Relaxed structures: In0.3125Ga0.6875As0.3125Sb0.6875/In0.125Al0.875As0.1875Sb0.8125 on GaSb(001)

Each layer is strained to the substrate's lattice, and an alloy is one quasirandom cell.

A superlattice of the two layers (Al20As11Ga17In11Sb37), relaxed in r2SCAN:
96
Lattice="8.6394 0 0 0 8.6394 0 0 0 36.6351" pbc="T T T"
Ga 8.624 4.313 0.543
Ga 4.318 4.316 0.708
In 8.572 8.634 0.682
Ga 4.393 8.62 0.832
Sb 2.118 4.309 2.141
Sb 6.509 4.369 2.116
As 6.42 8.547 2.238
Sb 2.216 0.015 2.35
In 6.483 2.086 3.715
Ga 2.147 6.402 3.738
Ga 6.465 6.513 3.653
Ga 2.147 2.248 3.807
Sb 4.326 6.383 5.23
Sb 8.61 6.392 5.203
Sb 0.051 2.265 5.389
Sb 4.262 2.275 5.372
Ga 8.556 4.402 6.937
In 0.045 8.579 6.878
In 4.264 8.605 6.905
Ga 4.407 4.377 6.953
As 6.485 4.444 8.346
Sb 2.159 4.359 8.436
Sb 6.492 8.534 8.533
Sb 2.133 8.625 8.666
In 6.555 2.313 9.908
Ga 2.076 2.227 10.034
Ga 6.48 6.341 9.976
Ga 2.17 6.427 10.082
As 8.63 6.345 11.336
As 4.338 6.437 11.38
Sb 4.266 2.165 11.506
As 0.057 2.279 11.452
Ga 0.042 4.358 12.81
Ga 4.299 4.448 12.834
In 8.582 8.586 12.806
Ga 4.389 8.475 12.862
Sb 6.478 4.416 14.263
As 6.394 8.49 14.308
Sb 2.186 4.365 14.386
Sb 2.251 8.592 14.428
In 6.419 2.057 15.749
Ga 6.449 6.532 15.831
Ga 2.232 2.176 15.883
Ga 2.188 6.463 15.975
Sb 0.052 2.223 17.339
Sb 8.602 6.431 17.362
Sb 4.286 2.152 17.537
Sb 4.356 6.485 17.5
Al 8.608 4.316 18.946
In 8.635 0.019 18.994
Al 4.357 4.322 19.068
Al 4.337 8.636 19.084
Sb 2.114 4.251 20.506
Sb 2.209 0.074 20.636
Sb 6.534 4.322 20.615
Sb 6.446 0.001 20.697
Al 2.045 2.193 22.184
Al 6.59 2.178 22.197
In 2.079 6.45 22.215
Al 6.584 6.467 22.215
As -0.001 2.17 23.629
Sb 4.314 2.182 23.613
As 8.548 6.48 23.719
Sb 4.412 6.474 23.754
Al 8.621 0.017 25.002
Al 8.618 4.312 25.007
Al 4.327 0.056 25.201
Al 4.328 4.279 25.205
Sb 2.096 0.03 26.641
Sb 2.107 4.303 26.624
Sb 6.524 4.29 26.649
Sb 6.537 0.042 26.665
Al 2.154 6.476 28.144
Al 6.484 6.474 28.148
Al 2.048 2.179 28.228
Al 6.594 2.18 28.237
As 8.633 2.255 29.623
Sb 4.332 2.154 29.679
Sb 0.002 6.389 29.663
Sb 4.318 6.484 29.719
In 8.618 0.106 31.148
Al 8.63 4.192 31.154
Al 4.348 0.022 31.273
Al 4.335 4.295 31.253
Sb 2.132 4.19 32.725
Sb 2.199 0.121 32.794
Sb 6.515 4.29 32.781
Sb 6.452 0.007 32.889
In 2.062 6.464 34.325
Al 2.076 2.168 34.439
Al 6.563 2.18 34.401
Al 6.58 6.439 34.366
As 8.622 2.222 35.791
As 8.554 6.404 35.832
Sb 4.338 2.13 35.895
Sb 4.386 6.489 35.888
